Relaxed structures from a DFT study of the etch step (*O)Si(OH)3 + H3PO4(g) → *OH + Si(OH)3(OPO(OH)2)(g) (H3PO4 breaking the last Si-O back bond; once the site has reacted with 1 H2O) on α-quartz SiO2(0001) with 9.7 geminal silanols per nm²

They can include metastable forms, forms that only their symmetry keeps from distorting, and reference structures, such as a clean host or a free molecule. Many lattices were held, and may come from another functional. Learned potentials proposed many of the starting structures, and made any amorphous part.

A slab (33 H, 89 O, 1 P and 35 Si atoms), relaxed in r2SCAN+rVV10 with the first 56 atoms held:
158
Lattice="12.8783 0 0 -6.4392 11.153 0 0 0 27.5" pbc="T T F"
O 4.898 0.035 6
H 0.004 0.703 6.009
O 0.299 1.628 6
H 8.283 2.296 6.009
O 8.578 3.221 6
H 3.683 3.89 6.009
O 3.978 4.815 6
H -0.916 5.483 6.009
O -0.621 6.408 6
H 7.363 7.076 6.009
O 7.658 8.001 6
H 2.764 8.669 6.009
O 3.058 9.595 6
H -1.836 10.263 6.009
H 6.634 0.006 6.192
H 2.035 1.599 6.192
H 10.314 3.192 6.192
H 5.714 4.786 6.192
H 1.115 6.379 6.192
H -3.484 7.972 6.192
H 4.794 9.565 6.192
O 7.541 0.274 6.441
O 2.942 1.867 6.441
O -1.658 3.46 6.441
O 6.621 5.053 6.441
O 2.022 6.647 6.441
O -2.578 8.24 6.441
O 5.701 9.833 6.441
Si 4.106 0.968 7.098
Si -0.493 2.562 7.098
Si 7.786 4.155 7.098
Si 3.187 5.748 7.098
Si -1.413 7.341 7.098
Si 6.866 8.935 7.098
Si 2.267 10.528 7.098
O 9.677 0.513 7.697
O 5.077 2.107 7.697
O 0.478 3.7 7.697
O 8.757 5.293 7.697
O 4.157 6.887 7.697
O -0.442 8.48 7.697
O -5.042 10.073 7.697
O -0.869 1.538 8.291
O 7.41 3.131 8.291
O 2.81 4.724 8.291
O -1.789 6.317 8.291
O 6.49 7.911 8.291
O 1.891 9.504 8.291
O -2.709 11.097 8.291
Si 10.744 0.739 8.89
Si 6.144 2.333 8.89
Si 1.545 3.926 8.89
Si -3.054 5.519 8.89
Si 5.225 7.113 8.89
Si 0.625 8.706 8.89
Si -3.974 10.299 8.89
O 4.771 10.449 9.435
O 6.541 0.905 9.529
O 2.062 2.545 9.549
O 10.338 4.108 9.48
O 5.712 5.694 9.464
O 1.092 7.278 9.452
O -3.506 8.886 9.505
O 1.792 0.019 10.061
O 10.095 1.564 10.107
O 5.467 3.175 10.091
O 0.871 4.779 10.098
O 9.131 6.358 10.089
O 4.493 7.921 10.073
O -0.053 9.533 10.113
Si 4.439 9.427 10.637
Si 1.8 1.476 10.749
Si 10.063 3.067 10.686
Si 5.438 4.669 10.677
Si 0.861 6.277 10.692
Si -3.772 7.848 10.716
Si -0.14 11.019 10.749
O 8.575 3.264 11.28
O 2.975 9.673 11.265
O 0.331 1.717 11.383
O 3.995 4.883 11.369
O -0.546 6.501 11.448
O 7.657 8.078 11.407
O 4.886 0.006 11.531
O 7.46 0.137 11.847
O -1.696 3.296 11.835
O 6.591 4.922 11.78
O 2.045 6.582 11.753
O -2.599 8.053 11.81
O 5.534 9.632 11.789
O 2.922 1.653 11.91
Si 7.89 4.206 12.393
Si 3.319 5.884 12.437
Si 6.926 9.125 12.409
Si 2.338 10.588 12.436
Si -0.391 2.615 12.509
Si -1.327 7.397 12.543
Si 4.173 0.94 12.662
O -4.956 10.333 12.688
O 9.86 0.513 12.943
O 9.003 5.28 12.869
O 4.437 6.944 12.931
O 0.675 3.711 13.043
O 5.248 2.066 13.136
O -0.35 8.526 13.166
H -5.023 10.847 13.542
O 7.481 3.377 13.702
O 1.956 9.698 13.73
O -0.844 1.727 13.783
O 2.802 5.11 13.757
O -1.783 6.491 13.808
O 6.501 8.387 13.823
O 3.729 0.123 13.999
H -3.123 9.631 13.952
Si -2.951 5.443 14.181
Si 5.321 7.329 14.23
Si 10.752 0.855 14.253
Si 6.239 2.534 14.328
Si 1.57 4.213 14.291
Si 0.705 8.887 14.344
O -3.322 8.742 14.385
O -2.087 4.207 14.758
O 1.574 0.296 14.939
O 6.194 6.129 14.875
H 5.826 5.217 15.042
O 4.983 10.758 15.019
O 7.121 1.399 15.093
O 2.358 3.068 15.125
H 10.358 3.367 15.057
O 1.404 7.621 15.068
H 8.878 1.654 15.231
O 9.853 1.792 15.248
O 5.457 3.692 15.212
H -0.355 4.845 15.179
H 7.963 6.043 15.194
H 0.97 6.752 15.214
H 4.554 9.898 15.183
H 4.511 3.504 15.318
O 0.592 5.078 15.276
H 3.389 7.864 15.268
O 4.34 8.085 15.296
H 7.24 8.793 15.301
H 0.77 0.516 15.419
H 6.709 0.553 15.357
O 8.926 5.94 15.388
O 0.011 9.921 15.407
Si 3.11 0.562 15.605
H -0.831 9.725 15.831
O 4.552 1.359 15.873
P -3.595 8.88 15.9
H 2.052 2.724 15.992
O 7.761 8.759 16.149
H -3.278 6.905 16.424
O -2.999 10.2 16.38
H 4.574 1.758 16.749
O -2.888 7.791 16.723
O 2.445 1.354 17.008
H 1.752 0.871 17.466

A slab (33 H, 89 O, 1 P and 35 Si atoms), relaxed in r2SCAN+rVV10 with the first 56 atoms held:
158
Lattice="12.8783 0 0 -6.4392 11.153 0 0 0 27.5" pbc="T T F"
O 4.898 0.035 6
H 0.004 0.703 6.009
O 0.299 1.628 6
H 8.283 2.296 6.009
O 8.578 3.221 6
H 3.683 3.89 6.009
O 3.978 4.815 6
H -0.916 5.483 6.009
O -0.621 6.408 6
H 7.363 7.076 6.009
O 7.658 8.001 6
H 2.764 8.669 6.009
O 3.058 9.595 6
H -1.836 10.263 6.009
H 6.634 0.006 6.192
H 2.035 1.599 6.192
H 10.314 3.192 6.192
H 5.714 4.786 6.192
H 1.115 6.379 6.192
H -3.484 7.972 6.192
H 4.794 9.565 6.192
O 7.541 0.274 6.441
O 2.942 1.867 6.441
O -1.658 3.46 6.441
O 6.621 5.053 6.441
O 2.022 6.647 6.441
O -2.578 8.24 6.441
O 5.701 9.833 6.441
Si 4.106 0.968 7.098
Si -0.493 2.562 7.098
Si 7.786 4.155 7.098
Si 3.187 5.748 7.098
Si -1.413 7.341 7.098
Si 6.866 8.935 7.098
Si 2.267 10.528 7.098
O 9.677 0.513 7.697
O 5.077 2.107 7.697
O 0.478 3.7 7.697
O 8.757 5.293 7.697
O 4.157 6.887 7.697
O -0.442 8.48 7.697
O -5.042 10.073 7.697
O -0.869 1.538 8.291
O 7.41 3.131 8.291
O 2.81 4.724 8.291
O -1.789 6.317 8.291
O 6.49 7.911 8.291
O 1.891 9.504 8.291
O -2.709 11.097 8.291
Si 10.744 0.739 8.89
Si 6.144 2.333 8.89
Si 1.545 3.926 8.89
Si -3.054 5.519 8.89
Si 5.225 7.113 8.89
Si 0.625 8.706 8.89
Si -3.974 10.299 8.89
O 6.684 0.911 9.421
O 2.045 2.523 9.516
O 10.313 4.109 9.493
O 5.68 5.686 9.49
O 1.079 7.289 9.508
O -3.499 8.883 9.49
O 4.788 10.477 9.492
O 10.043 1.574 10.078
O 5.471 3.146 10.109
O 0.844 4.761 10.085
O 9.14 6.372 10.096
O 4.522 7.943 10.083
O -0.068 9.546 10.082
O -4.646 11.139 10.098
Si -0.098 11.057 10.632
Si 1.747 1.476 10.716
Si 10.002 3.063 10.687
Si 5.401 4.648 10.697
Si 0.798 6.246 10.71
Si -3.764 7.867 10.719
Si 4.466 9.436 10.688
O 4.864 0.215 11.19
O 0.269 1.695 11.33
O 8.531 3.298 11.307
O 2.993 9.672 11.31
O 3.935 4.818 11.356
O -0.643 6.438 11.416
O 7.687 8.145 11.431
O 7.42 0.13 11.812
O -1.768 3.258 11.847
O 6.528 4.901 11.829
O 1.946 6.46 11.832
O -2.61 8.102 11.828
O 2.841 1.675 11.901
O 5.565 9.626 11.853
Si 4.207 1 12.439
Si 7.841 4.208 12.449
Si 2.306 10.613 12.436
Si -0.456 2.571 12.478
Si 3.236 5.749 12.477
Si -1.352 7.382 12.531
Si 6.894 9.024 12.536
O 9.797 0.586 12.906
O 0.589 3.691 12.99
O 8.908 5.303 12.967
O 4.324 6.823 12.982
O 5.216 2.095 13.063
O -0.265 8.447 13.056
O -5.001 10.173 13.112
H -3.106 10.397 13.59
O 7.438 3.334 13.742
O -2.466 11.125 13.673
O -0.84 1.655 13.755
O 2.765 4.902 13.783
O -1.86 6.55 13.822
O 6.457 8.11 13.818
O 1.908 9.769 13.753
H -5.216 10.575 13.979
Si 10.741 0.79 14.216
Si 6.242 2.401 14.291
Si 1.411 4.179 14.282
Si -3.012 5.505 14.26
Si 5.217 7.161 14.292
Si 0.684 8.866 14.304
O -2.118 4.243 14.761
O 4.927 10.602 14.824
O 7.014 1.125 14.908
O 6.009 5.91 14.95
O 1.469 7.638 15.015
H 10.351 3.404 15.07
H 4.471 9.788 15.102
H 6.597 0.266 15.158
H 4.062 0.539 15.218
H 1.144 1.138 15.219
O 1.802 2.914 15.231
H -0.446 4.97 15.158
H 5.604 5.061 15.222
O 0.505 5.209 15.168
H 1.009 6.785 15.186
H 8.934 1.541 15.286
O 9.895 1.713 15.276
H 3.304 7.815 15.271
O 4.269 7.982 15.331
H 7.38 8.521 15.294
O -0.206 9.754 15.339
O 5.447 3.276 15.422
H 7.976 6.033 15.363
O -2.872 9.012 15.387
H -1.164 9.52 15.401
O 8.941 5.998 15.509
O 1.391 0.277 15.601
H 4.798 2.743 15.914
O 3.968 0.927 16.128
H 1.819 3.076 16.184
O 7.642 8.482 16.237
P -3.746 8.824 16.568
Si 2.549 0.454 16.746
H -3.417 6.865 17.161
O -3.801 10.12 17.462
O -3.305 7.733 17.599
O 2.183 1.581 17.857
H 1.562 1.348 18.552

A slab (33 H, 89 O, 1 P and 35 Si atoms), relaxed in r2SCAN+rVV10 with the first 56 atoms held:
158
Lattice="12.8783 0 0 -6.4392 11.153 0 0 0 27.5" pbc="T T F"
O 4.898 0.035 6
H 0.004 0.703 6.009
O 0.299 1.628 6
H 8.283 2.296 6.009
O 8.578 3.221 6
H 3.683 3.89 6.009
O 3.978 4.815 6
H -0.916 5.483 6.009
O -0.621 6.408 6
H 7.363 7.076 6.009
O 7.658 8.001 6
H 2.764 8.669 6.009
O 3.058 9.595 6
H -1.836 10.263 6.009
H 6.634 0.006 6.192
H 2.035 1.599 6.192
H 10.314 3.192 6.192
H 5.714 4.786 6.192
H 1.115 6.379 6.192
H -3.484 7.972 6.192
H 4.794 9.565 6.192
O 7.541 0.274 6.441
O 2.942 1.867 6.441
O -1.658 3.46 6.441
O 6.621 5.053 6.441
O 2.022 6.647 6.441
O -2.578 8.24 6.441
O 5.701 9.833 6.441
Si 4.106 0.968 7.098
Si -0.493 2.562 7.098
Si 7.786 4.155 7.098
Si 3.187 5.748 7.098
Si -1.413 7.341 7.098
Si 6.866 8.935 7.098
Si 2.267 10.528 7.098
O 9.677 0.513 7.697
O 5.077 2.107 7.697
O 0.478 3.7 7.697
O 8.757 5.293 7.697
O 4.157 6.887 7.697
O -0.442 8.48 7.697
O -5.042 10.073 7.697
O -0.869 1.538 8.291
O 7.41 3.131 8.291
O 2.81 4.724 8.291
O -1.789 6.317 8.291
O 6.49 7.911 8.291
O 1.891 9.504 8.291
O -2.709 11.097 8.291
Si 10.744 0.739 8.89
Si 6.144 2.333 8.89
Si 1.545 3.926 8.89
Si -3.054 5.519 8.89
Si 5.225 7.113 8.89
Si 0.625 8.706 8.89
Si -3.974 10.299 8.89
O 6.615 0.908 9.484
O 2.047 2.527 9.525
O 10.303 4.102 9.484
O 5.704 5.702 9.503
O 1.118 7.286 9.459
O -3.487 8.885 9.491
O 4.784 10.466 9.465
O 10.062 1.575 10.092
O 5.475 3.166 10.103
O 0.855 4.772 10.086
O 9.145 6.365 10.1
O 4.478 7.933 10.06
O -0.056 9.533 10.1
O -4.653 11.14 10.087
Si 4.414 9.428 10.648
Si 1.744 1.47 10.717
Si 10.02 3.07 10.696
Si 5.425 4.66 10.708
Si 0.84 6.27 10.681
Si -3.779 7.861 10.708
Si -0.12 11.032 10.695
O 2.94 9.7 11.245
O 4.849 0.084 11.331
O 0.266 1.696 11.325
O 8.562 3.292 11.349
O 3.966 4.846 11.379
O -0.605 6.531 11.353
O 7.652 8.131 11.378
O -1.73 3.307 11.829
O 6.559 4.895 11.839
O 1.988 6.509 11.794
O 5.474 9.593 11.839
O 7.41 0.126 11.865
O 2.849 1.635 11.897
O -2.651 8.091 11.853
Si 2.317 10.601 12.438
Si 4.136 0.895 12.535
Si -0.431 2.597 12.469
Si 7.85 4.186 12.495
Si 3.264 5.805 12.48
Si -1.322 7.429 12.49
Si 6.841 9.029 12.46
O 9.819 0.553 12.928
O -5.207 10.338 12.911
H -4.235 10.317 12.934
O 0.645 3.7 12.964
O 4.356 6.865 12.998
O 8.91 5.266 13.052
O -0.297 8.541 13.054
O 5.169 1.936 13.184
O 7.389 3.281 13.744
O 1.971 9.693 13.731
O -2.783 10.972 13.662
O -0.868 1.748 13.768
O 2.768 4.981 13.781
O -1.734 6.518 13.76
O 6.503 8.162 13.78
Si 10.74 0.858 14.241
Si 1.587 3.984 14.246
Si -2.998 5.656 14.29
Si 5.286 7.224 14.283
Si 0.739 8.809 14.28
Si 6.18 2.405 14.36
H -5.317 10.784 14.73
O 1.481 7.472 14.842
O 2.346 2.7 14.855
O 4.97 10.719 14.916
O -2.254 4.41 15.016
O 6.077 5.986 14.96
O 7 1.223 15.103
H 4.545 9.869 15.133
O 9.852 1.804 15.241
H 10.227 3.522 15.169
H -0.348 4.642 15.177
H 5.679 5.117 15.183
H 1.009 6.689 15.163
Si -3.143 10.7 15.244
H 8.898 1.597 15.293
H 4.353 3.215 15.299
O 5.308 3.394 15.334
H 8.069 6.491 15.293
O 9.033 6.628 15.295
H 3.39 7.842 15.274
O 4.339 8.058 15.324
H 6.588 0.4 15.426
O 0.613 4.698 15.385
O -0.004 9.656 15.449
H -3.201 8.38 15.493
O -4.745 10.887 15.518
O -2.654 9.185 15.583
H -0.909 9.355 15.678
H 2.297 2.498 15.831
O 4.173 0.55 16.149
H 0.764 0.365 16.749
H 3.681 1.12 16.776
H 0.412 3.88 16.971
O 2.43 2.221 17.398
O 0.292 0.848 17.483
O 0.208 3.378 17.794
P 1.069 2.084 17.997
O 1.043 1.874 19.553
H 1.258 2.673 20.048

A slab (33 H, 89 O, 1 P and 35 Si atoms), relaxed in r2SCAN+rVV10 with the first 56 atoms held:
158
Lattice="12.8783 0 0 -6.4392 11.153 0 0 0 27.5" pbc="T T F"
O 4.898 0.035 6
H 0.004 0.703 6.009
O 0.299 1.628 6
H 8.283 2.296 6.009
O 8.578 3.221 6
H 3.683 3.89 6.009
O 3.978 4.815 6
H -0.916 5.483 6.009
O -0.621 6.408 6
H 7.363 7.076 6.009
O 7.658 8.001 6
H 2.764 8.669 6.009
O 3.058 9.595 6
H -1.836 10.263 6.009
H 6.634 0.006 6.192
H 2.035 1.599 6.192
H 10.314 3.192 6.192
H 5.714 4.786 6.192
H 1.115 6.379 6.192
H -3.484 7.972 6.192
H 4.794 9.565 6.192
O 7.541 0.274 6.441
O 2.942 1.867 6.441
O -1.658 3.46 6.441
O 6.621 5.053 6.441
O 2.022 6.647 6.441
O -2.578 8.24 6.441
O 5.701 9.833 6.441
Si 4.106 0.968 7.098
Si -0.493 2.562 7.098
Si 7.786 4.155 7.098
Si 3.187 5.748 7.098
Si -1.413 7.341 7.098
Si 6.866 8.935 7.098
Si 2.267 10.528 7.098
O 9.677 0.513 7.697
O 5.077 2.107 7.697
O 0.478 3.7 7.697
O 8.757 5.293 7.697
O 4.157 6.887 7.697
O -0.442 8.48 7.697
O -5.042 10.073 7.697
O -0.869 1.538 8.291
O 7.41 3.131 8.291
O 2.81 4.724 8.291
O -1.789 6.317 8.291
O 6.49 7.911 8.291
O 1.891 9.504 8.291
O -2.709 11.097 8.291
Si 10.744 0.739 8.89
Si 6.144 2.333 8.89
Si 1.545 3.926 8.89
Si -3.054 5.519 8.89
Si 5.225 7.113 8.89
Si 0.625 8.706 8.89
Si -3.974 10.299 8.89
O 6.603 0.905 9.484
O 2.055 2.531 9.529
O 10.302 4.102 9.486
O 5.718 5.704 9.497
O 1.117 7.287 9.466
O -3.492 8.885 9.494
O 4.783 10.463 9.458
O 10.068 1.576 10.096
O 5.471 3.164 10.099
O 0.848 4.771 10.083
O 9.148 6.361 10.101
O 4.473 7.933 10.057
O -0.062 9.533 10.098
O -4.649 11.147 10.086
Si 4.409 9.429 10.641
Si 1.753 1.476 10.723
Si 10.025 3.073 10.704
Si 5.42 4.66 10.696
Si 0.827 6.267 10.685
Si -3.781 7.856 10.707
Si -0.135 11.03 10.695
O 2.939 9.715 11.241
O 4.841 0.071 11.346
O 0.28 1.717 11.333
O 3.95 4.859 11.332
O -0.622 6.531 11.347
O 8.566 3.296 11.359
O 7.637 8.103 11.36
O -1.723 3.312 11.836
O 6.539 4.879 11.843
O 1.966 6.498 11.809
O 5.474 9.597 11.83
O 7.398 0.133 11.858
O 2.857 1.634 11.907
O -2.66 8.097 11.858
Si 6.834 9.008 12.439
Si 2.303 10.61 12.431
Si -0.421 2.61 12.484
Si 7.84 4.188 12.497
Si 3.261 5.794 12.46
Si -1.331 7.424 12.494
Si 4.141 0.894 12.552
O 9.784 0.58 12.935
O -5.182 10.313 12.859
H -4.214 10.253 12.891
O 0.635 3.703 13.019
O 8.878 5.294 13.045
O 4.353 6.866 12.961
O -0.295 8.524 13.06
O 5.187 1.931 13.186
O 1.967 9.706 13.724
O -2.777 10.991 13.699
O -0.874 1.721 13.752
O 7.397 3.288 13.759
O 2.819 4.94 13.754
O -1.758 6.516 13.759
O 6.491 8.159 13.767
Si 10.752 0.817 14.217
Si 1.578 4.053 14.293
Si -3.038 5.683 14.289
Si 5.266 7.219 14.259
Si 0.744 8.811 14.282
Si 6.189 2.403 14.371
H -5.323 10.689 14.595
O 6.05 5.981 14.944
O 1.494 7.506 14.876
O 4.982 10.662 14.859
O 2.284 2.785 14.999
O 7.01 1.22 15.115
H 10.13 3.545 15.148
O -2.352 4.431 15.053
H 1.059 6.659 15.118
H 4.551 9.812 15.081
H 5.65 5.116 15.173
H 3.362 7.841 15.247
O 9.907 1.709 15.325
O 5.308 3.38 15.346
O 0.691 4.968 15.324
H 8.044 6.557 15.285
O 9.007 6.693 15.27
O 4.314 8.058 15.291
Si -3.195 10.688 15.26
H 6.629 0.355 15.367
H 8.947 1.52 15.367
H 4.355 3.177 15.354
H -0.252 4.738 15.387
O -0.008 9.699 15.421
O -4.819 10.741 15.435
H -3.161 8.389 15.516
O -2.63 9.204 15.622
H -0.91 9.392 15.662
H 1.994 2.513 15.91
O 3.977 0.591 16.234
H 11.387 1.988 16.742
H -5.841 10.838 16.733
H 3.388 1.09 16.829
O -0.594 2.351 16.855
O 1.784 2.001 17.442
O 0.139 0.01 17.558
P 0.413 1.523 17.746
O -0.012 1.703 19.253
H 0.238 2.564 19.607

A slab (33 H, 89 O, 1 P and 35 Si atoms), relaxed in r2SCAN+rVV10 with the first 56 atoms held:
158
Lattice="12.8783 0 0 -6.4392 11.153 0 0 0 27.5" pbc="T T F"
O 4.898 0.035 6
H 0.004 0.703 6.009
O 0.299 1.628 6
H 8.283 2.296 6.009
O 8.578 3.221 6
H 3.683 3.89 6.009
O 3.978 4.815 6
H -0.916 5.483 6.009
O -0.621 6.408 6
H 7.363 7.076 6.009
O 7.658 8.001 6
H 2.764 8.669 6.009
O 3.058 9.595 6
H -1.836 10.263 6.009
H 6.634 0.006 6.192
H 2.035 1.599 6.192
H 10.314 3.192 6.192
H 5.714 4.786 6.192
H 1.115 6.379 6.192
H -3.484 7.972 6.192
H 4.794 9.565 6.192
O 7.541 0.274 6.441
O 2.942 1.867 6.441
O -1.658 3.46 6.441
O 6.621 5.053 6.441
O 2.022 6.647 6.441
O -2.578 8.24 6.441
O 5.701 9.833 6.441
Si 4.106 0.968 7.098
Si -0.493 2.562 7.098
Si 7.786 4.155 7.098
Si 3.187 5.748 7.098
Si -1.413 7.341 7.098
Si 6.866 8.935 7.098
Si 2.267 10.528 7.098
O 9.677 0.513 7.697
O 5.077 2.107 7.697
O 0.478 3.7 7.697
O 8.757 5.293 7.697
O 4.157 6.887 7.697
O -0.442 8.48 7.697
O -5.042 10.073 7.697
O -0.869 1.538 8.291
O 7.41 3.131 8.291
O 2.81 4.724 8.291
O -1.789 6.317 8.291
O 6.49 7.911 8.291
O 1.891 9.504 8.291
O -2.709 11.097 8.291
Si 10.744 0.739 8.89
Si 6.144 2.333 8.89
Si 1.545 3.926 8.89
Si -3.054 5.519 8.89
Si 5.225 7.113 8.89
Si 0.625 8.706 8.89
Si -3.974 10.299 8.89
O 6.564 0.914 9.534
O 2.042 2.508 9.466
O 10.324 4.101 9.469
O 5.706 5.696 9.481
O 1.096 7.294 9.509
O -3.484 8.88 9.476
O 4.799 10.47 9.465
O 10.05 1.565 10.087
O 5.469 3.177 10.09
O 0.869 4.765 10.099
O 9.141 6.365 10.094
O 4.513 7.932 10.078
O -0.08 9.541 10.093
O -4.621 11.138 10.104
Si 1.786 1.484 10.691
Si 10.023 3.065 10.669
Si 5.426 4.667 10.692
Si 0.839 6.255 10.721
Si -3.766 7.867 10.705
Si 4.471 9.432 10.661
Si -0.139 11.019 10.741
O 0.312 1.694 11.314
O 8.555 3.308 11.291
O 2.991 9.675 11.255
O 3.971 4.854 11.365
O -0.595 6.471 11.435
O 7.671 8.142 11.377
O 4.874 0.053 11.502
O 2.936 1.775 11.799
O -1.735 3.272 11.814
O 6.564 4.922 11.817
O 1.987 6.479 11.841
O -2.614 8.08 11.821
O 5.547 9.622 11.836
O 7.444 0.09 11.863
Si -0.422 2.581 12.44
Si 7.892 4.251 12.42
Si 2.337 10.553 12.44
Si 4.204 1.102 12.54
Si 3.273 5.767 12.5
Si -1.331 7.417 12.524
Si 6.909 9.047 12.492
O 9.822 0.518 12.946
O 0.621 3.705 12.948
O 8.979 5.345 12.903
O 5.348 2.17 12.991
O 4.351 6.831 13.038
O -5.011 10.25 12.955
O -0.297 8.521 13.087
O -0.829 1.682 13.718
O 7.533 3.408 13.747
O 1.999 9.622 13.717
O 2.808 4.889 13.783
O -1.799 6.588 13.84
O 6.51 8.149 13.782
O 3.661 0.485 13.948
H -5.125 10.551 13.874
Si 10.793 0.791 14.213
Si 1.574 3.953 14.227
Si -2.988 5.564 14.224
Si 6.336 2.455 14.259
Si 5.305 7.213 14.294
Si 0.727 8.818 14.31
O 2.21 2.599 14.825
O -2.161 4.288 14.794
O 7.114 1.184 14.884
O 5.007 10.665 14.923
H 10.293 3.43 15.023
O 6.102 5.971 14.974
O 1.403 7.504 14.985
H 6.753 0.286 15.096
H 4.592 9.801 15.113
Si 2.833 1.156 15.172
H -0.306 4.621 15.188
H 5.706 5.113 15.227
H 0.947 6.678 15.212
H 8.987 1.557 15.29
O 9.951 1.729 15.282
H 7.956 6.185 15.259
H 3.415 7.828 15.317
O 4.363 8.045 15.346
O 5.533 3.316 15.393
O 0.656 4.693 15.366
O 8.929 6.192 15.389
O 0.045 9.832 15.376
O 1.586 0.146 15.524
H 0.805 0.626 15.918
H -0.776 9.684 15.91
H 4.962 2.791 15.986
O 3.829 1.372 16.443
H -4.658 9.923 16.422
H 0.025 2.667 16.615
H -3.263 6.98 16.574
H 11.739 1.665 16.726
H 4.168 0.504 16.766
O -0.177 1.737 16.785
O -2.097 9.922 16.885
O -4.512 9.124 16.998
O -2.7 7.446 17.264
P -3.044 8.935 17.488
O -3.035 9.026 19.065
H -2.789 9.9 19.386
